Relaxed surfaces of W2La6O13NiCl5 (P-1)

Miller indices refer to the conventional cell with roughly a = 9.3 Å, b = 9.5 Å, c = 10.8 Å, alpha = 89.9°, beta = 90.2°, gamma = 119.8°. A slab's termination, or an adsorbate's site, needn't be the most stable one. Unless it was free, the lattice is the bulk crystal's, which may come from another functional.

A (100) slab (20 Cl, 24 La, 4 Ni, 52 O and 8 W atoms, net moment 4 μB), relaxed in r2SCAN+rVV10:
108
Lattice="9.4307 0 0 0.038 10.7938 0 0 0 31.1431" pbc="T T F"
Cl 2.453 1.348 7.629
Cl 2.502 6.688 7.606
Cl 8.523 6.08 8.4
Cl 8.501 1.852 8.494
Ni 9.314 3.964 8.461
La 3.569 9.444 8.51
La 3.342 4.002 8.618
O 5.392 0.043 8.922
O 5.344 5.446 8.942
O 5.45 8.002 8.897
O 5.312 2.573 8.955
Cl 0.666 9.409 9.124
O 1.286 3.99 9.704
La 7.141 9.435 10.03
La 7.039 3.997 10.081
W 4.866 6.734 10.185
W 4.845 1.32 10.25
O 3.327 0.072 10.426
O 3.354 7.973 10.363
O 3.355 5.539 10.501
O 3.379 2.547 10.58
La 1.125 6.519 10.57
La 1.181 1.524 10.652
O 5.772 0.043 11.395
O 5.808 2.499 11.432
O 5.739 5.523 11.442
O 5.765 7.966 11.391
O 8.6 8.164 11.596
O 8.602 10.654 11.638
O 8.596 2.755 11.702
O 8.583 5.235 11.655
La 3.751 9.312 12.362
La 3.737 4.231 12.462
O 1.558 8.169 12.482
O 1.508 5.254 12.6
O 1.572 10.649 12.569
O 1.554 2.806 12.707
W 0.135 9.417 12.756
W 0.065 3.993 12.864
La 7.256 6.739 12.986
La 7.161 1.263 13.063
Cl 4.11 1.309 13.646
O 3.719 6.551 13.574
Cl 6.159 4.009 14.121
Cl 6.178 9.356 14.085
O 8.993 5.236 14.221
O 9.061 8.187 14.156
O 9.037 10.635 14.195
O 8.969 2.766 14.255
La 1.547 6.716 14.65
La 1.38 1.296 14.812
Ni 4.804 6.499 15.04
Cl 2.8 9.402 15.142
Cl 2.817 3.968 15.237
Cl 6.895 6.741 15.906
Cl 6.912 1.307 16.001
Ni 4.908 4.211 16.103
La 8.332 9.414 16.331
La 8.165 3.994 16.493
O 0.675 0.075 16.948
O 0.719 5.474 16.922
O 0.743 7.944 16.888
O 0.651 2.523 16.987
Cl 3.553 6.701 17.022
Cl 3.535 1.354 17.058
Cl 5.603 9.4 17.497
O 5.993 4.159 17.569
La 2.551 9.447 18.081
La 2.456 3.971 18.157
W 0.217 6.717 18.279
W 0.146 1.293 18.387
O 8.158 7.904 18.436
O 8.205 5.455 18.543
O 8.141 0.06 18.574
O 8.154 2.541 18.661
La 5.975 6.479 18.681
La 5.961 1.397 18.781
O 1.117 7.955 19.441
O 1.11 0.056 19.505
O 1.112 2.546 19.547
O 1.13 5.475 19.488
O 3.973 5.187 19.701
O 3.904 8.21 19.711
O 3.941 10.667 19.748
O 3.947 2.744 19.752
La 8.531 9.185 20.491
La 8.587 4.19 20.573
O 6.357 5.17 20.642
O 6.333 8.162 20.563
O 6.385 10.637 20.717
O 6.358 2.737 20.78
W 4.867 9.39 20.893
W 4.846 3.975 20.958
La 2.571 1.275 21.113
La 2.673 6.713 21.062
O 8.426 6.72 21.439
Cl 9.046 1.301 22.02
O 4.262 2.708 22.246
O 4.368 5.263 22.201
O 4.4 8.136 22.188
O 4.32 10.667 22.221
La 6.37 6.708 22.525
La 6.143 1.265 22.634
Cl 1.211 8.858 22.649
Cl 1.189 4.63 22.743
Ni 0.399 6.745 22.682
Cl 7.21 4.021 23.537
Cl 7.259 9.361 23.514

A (100) slab (20 Cl, 24 La, 4 Ni, 52 O and 8 W atoms, net moment 4 μB), relaxed in r2SCAN+rVV10 with the first 76 atoms held:
108
Lattice="9.4307 0 0 0.038 10.7938 0 0 0 34.7884" pbc="T T F"
W 0.174 1.305 12.046
O 8.202 5.474 12.247
O 8.175 7.909 12.16
O 8.152 0.064 12.255
O 8.162 2.544 12.319
La 5.964 6.495 12.476
La 5.981 1.386 12.567
O 1.137 0.05 13.145
O 1.139 7.936 13.148
O 1.153 2.523 13.182
O 1.147 5.474 13.175
O 3.979 2.732 13.541
O 3.972 5.193 13.513
O 3.965 8.145 13.506
O 3.981 10.618 13.543
La 8.568 9.281 14.122
La 8.585 4.173 14.212
O 6.347 5.194 14.442
O 6.387 8.124 14.369
O 6.397 10.604 14.433
O 6.374 2.758 14.528
W 4.945 9.362 14.643
W 4.887 3.952 14.719
La 2.606 6.698 14.8
La 2.531 1.238 14.866
Cl 8.944 1.279 15.434
O 8.581 6.487 15.362
Cl 1.555 3.977 15.92
Cl 1.567 9.325 15.866
O 4.453 8.136 16.035
O 4.358 2.717 16.086
O 4.395 5.199 16.065
O 4.428 10.595 16.06
La 6.405 6.67 16.484
La 6.23 1.247 16.641
Ni 0.194 6.453 16.856
Cl 7.684 3.917 17.046
Cl 7.684 9.356 16.97
Cl 2.272 6.709 17.743
Cl 2.272 1.269 17.818
Ni 0.331 4.173 17.932
La 3.726 9.379 18.147
La 3.551 3.955 18.305
O 5.528 0.03 18.728
O 5.561 5.426 18.724
O 5.598 7.908 18.702
O 5.502 2.49 18.754
Cl 8.389 1.3 18.922
Cl 8.401 6.649 18.868
O 1.374 4.139 19.427
Cl 1.011 9.346 19.355
La 7.424 9.388 19.923
La 7.349 3.928 19.988
W 5.011 1.263 20.146
W 5.069 6.674 20.069
O 3.608 5.432 20.347
O 3.582 7.867 20.26
O 3.558 0.021 20.355
O 3.568 2.502 20.419
La 1.37 6.452 20.577
La 1.387 1.344 20.667
O 5.974 0.007 21.245
O 5.976 7.894 21.248
O 5.99 2.481 21.283
O 5.984 5.432 21.275
O 8.816 2.69 21.641
O 8.809 5.151 21.614
O 8.803 8.103 21.606
O 8.819 10.576 21.643
La 3.975 9.239 22.222
La 3.992 4.131 22.312
O 1.754 5.151 22.542
O 1.794 8.081 22.469
O 1.804 10.562 22.533
O 1.781 2.716 22.628
W 0.351 9.32 22.743
Cl 7.45 6.589 8.869
Cl 7.132 1.288 9.503
Ni 5.646 5.746 9.782
La 8.119 3.977 10.347
La 8.393 9.42 10.294
Cl 3.624 6.449 10.446
O 0.799 7.972 10.649
O 0.698 -0.001 10.704
Cl 3.665 1.396 10.748
O 0.67 2.524 10.721
O 0.738 5.401 10.68
Cl 5.56 9.303 11.048
O 6.002 4.396 11.12
La 2.496 3.924 11.805
La 2.543 9.446 11.808
W 0.272 6.681 11.94
W 0.253 3.944 22.848
La 7.413 1.179 22.98
La 7.46 6.702 22.984
Cl 4.396 1.323 23.74
O 3.954 6.229 23.669
Cl 6.291 9.229 24.04
O 9.157 2.653 24.139
O 9.217 5.224 24.108
O 9.286 8.101 24.067
O 9.258 10.627 24.085
Cl 6.332 4.176 24.342
La 1.836 6.649 24.442
La 1.563 1.205 24.495
Ni 4.31 4.88 25.006
Cl 2.824 9.338 25.285
Cl 2.505 4.036 25.92

A (010) slab (20 Cl, 24 La, 4 Ni, 52 O and 8 W atoms, net moment 4 μB), relaxed in r2SCAN+rVV10:
108
Lattice="9.3121 0 0 0.0675 10.7937 0 0 0 31.3907" pbc="T T F"
Cl 7.153 6.777 7.221
Cl 6.954 1.343 7.557
Ni 9.155 6.952 8.216
La 5.912 4.042 8.503
La 5.989 9.506 8.496
O 4.167 5.547 8.82
O 4.104 0.087 8.903
O 4.107 2.656 8.861
O 4.154 8.074 8.879
Cl 8.917 9.211 8.937
Cl 1.282 1.315 9.052
Cl 8.643 3.977 9.255
O 1.171 6.404 9.403
La 2.196 4.329 9.907
La 2.399 9.428 10.105
W 4.583 1.402 10.171
W 4.705 6.789 10.151
O 6.14 0.122 10.431
O 6.17 5.538 10.408
O 6.232 8.016 10.368
O 6.098 2.595 10.455
La 8.301 1.376 10.842
La 8.498 6.679 10.867
O 3.666 2.602 11.349
O 3.753 5.546 11.305
O 3.722 0.135 11.394
O 3.852 7.98 11.409
O 0.858 2.821 11.782
O 1.017 8.205 11.827
O 0.965 10.671 11.79
O 0.944 5.244 11.869
La 5.476 4.047 12.412
La 5.757 9.489 12.353
O 7.933 8.217 12.73
O 7.923 10.674 12.725
O 7.834 2.778 12.776
O 7.872 5.252 12.786
W 9.293 4.003 12.998
W 0.084 9.425 12.974
La 2.375 1.435 13.069
La 2.472 6.56 13.141
O 3.48 4.258 13.736
Cl 5.292 1.36 13.755
Cl 5.387 6.8 13.768
Cl 3.364 9.437 14.089
O 0.555 2.786 14.363
O 0.585 5.249 14.386
O 0.597 8.201 14.38
O 0.583 10.677 14.356
La 8.113 6.757 14.949
La 7.996 1.303 14.961
Cl 6.608 4.047 15.311
Cl 6.69 9.398 15.332
Ni 4.261 4.259 15.386
Ni 5.127 6.526 16.005
Cl 2.698 1.387 16.059
Cl 2.78 6.738 16.08
La 1.274 4.028 16.442
La 1.392 9.483 16.429
O 8.804 0.109 17.035
O 8.79 2.584 17.011
O 8.802 5.536 17.004
O 8.832 8 17.027
Cl 6.024 1.348 17.301
Cl 4 3.985 17.623
Cl 4.096 9.426 17.635
O 5.908 6.528 17.655
La 6.916 4.226 18.25
La 7.013 9.351 18.321
W 9.304 1.36 18.417
W 0.095 6.782 18.393
O 1.515 5.534 18.605
O 1.554 8.008 18.615
O 1.465 0.112 18.665
O 1.454 2.568 18.661
La 3.63 1.297 19.038
La 3.912 6.739 18.979
O 8.443 5.541 19.521
O 8.423 0.114 19.6
O 8.37 2.581 19.564
O 8.53 7.964 19.609
O 5.536 2.806 19.982
O 5.721 8.183 20.042
O 5.666 10.65 19.996
O 5.635 5.24 20.085
La 0.89 4.107 20.524
La 1.087 9.409 20.549
O 3.29 8.19 20.936
O 3.156 2.769 21.022
O 3.218 5.248 20.983
O 3.248 10.663 20.96
W 4.683 3.996 21.239
W 4.805 9.383 21.22
La 6.988 1.357 21.286
La 7.191 6.456 21.484
O 8.217 4.381 21.987
Cl 0.745 6.808 22.135
Cl 8.105 9.471 22.338
Cl 0.47 1.574 22.454
O 5.234 2.711 22.512
O 5.28 8.13 22.53
O 5.284 10.698 22.488
O 5.221 5.239 22.57
La 3.398 1.279 22.895
La 3.476 6.743 22.887
Ni 0.233 3.833 23.174
Cl 2.434 9.442 23.834
Cl 2.235 4.008 24.17

A (1-10) slab (20 Cl, 24 La, 4 Ni, 52 O and 8 W atoms, net moment 4 μB), relaxed in r2SCAN+rVV10:
108
Lattice="9.4346 0 0 -0.0287 10.7939 0 0 0 31.6656" pbc="T T F"
Cl 2.293 9.433 7.859
O 2.643 4.445 7.965
Ni 0.958 4.055 8.146
La 3.305 6.518 8.638
La 3.399 1.376 8.744
Cl 8.268 4.043 8.713
O 5.162 8.128 9.107
O 5.146 10.714 9.114
O 5.263 2.75 9.173
O 5.284 5.284 9.198
Cl 7.993 9.428 9.197
Cl 0.579 1.324 9.49
Cl 0.567 6.765 9.593
La 6.978 1.289 10.292
La 6.963 6.742 10.278
W 4.643 9.379 10.368
W 4.723 4.022 10.482
O 3.135 10.672 10.646
O 3.19 2.779 10.673
O 3.196 5.243 10.731
O 3.13 8.196 10.674
La 0.948 9.446 10.914
La 0.957 4.013 11.05
O 5.568 8.181 11.597
O 5.557 10.632 11.594
O 5.605 2.776 11.659
O 5.618 5.242 11.677
O 8.437 0.103 11.963
O 8.465 2.564 11.967
O 8.437 5.487 11.95
O 8.399 7.969 11.956
La 3.584 1.269 12.587
La 3.539 6.752 12.551
O 1.396 0.074 12.846
O 1.433 2.546 12.876
O 1.399 5.509 12.911
O 1.358 7.973 12.903
W 9.399 1.323 13.123
W 9.34 6.743 13.093
La 6.976 9.457 13.273
La 7.05 3.994 13.472
Cl 3.976 4.01 13.969
Cl 3.915 9.374 13.96
Cl 5.986 1.316 14.326
Cl 5.916 6.763 14.318
O 8.845 0.083 14.492
O 8.881 2.56 14.506
O 8.825 5.489 14.471
O 8.748 7.921 14.48
La 1.278 4.191 15.136
La 1.173 9.306 15.138
Cl 2.515 1.304 15.443
Ni 4.081 6.496 15.636
O 2.26 6.531 15.715
Ni 5.09 4.206 16.03
O 6.911 4.17 15.95
Cl 6.655 9.398 16.223
La 7.998 1.396 16.527
La 7.892 6.511 16.529
O 0.422 2.781 17.186
O 0.346 5.213 17.195
O 0.289 8.142 17.16
O 0.325 10.619 17.174
Cl 3.255 3.939 17.348
Cl 3.185 9.386 17.34
Cl 5.256 1.327 17.706
Cl 5.194 6.692 17.697
La 2.121 6.708 18.193
La 2.195 1.244 18.393
W 9.206 9.378 18.542
W 9.265 3.959 18.573
O 7.812 2.729 18.763
O 7.771 5.193 18.754
O 7.738 8.156 18.79
O 7.775 10.628 18.819
La 5.631 3.95 19.114
La 5.586 9.433 19.079
O 0.771 2.733 19.709
O 0.734 5.215 19.715
O 0.706 8.138 19.698
O 0.733 10.599 19.703
O 3.553 5.46 19.988
O 3.566 7.926 20.006
O 3.614 0.069 20.072
O 3.603 2.521 20.068
La 8.213 6.688 20.616
La 8.223 1.255 20.752
O 5.974 5.458 20.935
O 6.035 0.029 21.019
O 6.04 2.506 20.992
O 5.981 7.922 20.993
W 4.448 6.679 21.184
W 4.528 1.323 21.297
La 2.208 3.959 21.388
La 2.193 9.413 21.374
Cl 8.604 3.936 22.073
Cl 8.591 9.378 22.176
Cl 1.177 1.274 22.469
O 3.887 5.417 22.468
O 3.908 7.952 22.493
O 4.009 2.573 22.558
O 3.996 10.781 22.552
La 5.772 9.326 22.921
La 5.866 4.184 23.027
Cl 0.903 6.659 22.952
Ni 8.213 6.647 23.519
O 6.528 6.257 23.701
Cl 6.878 1.269 23.807
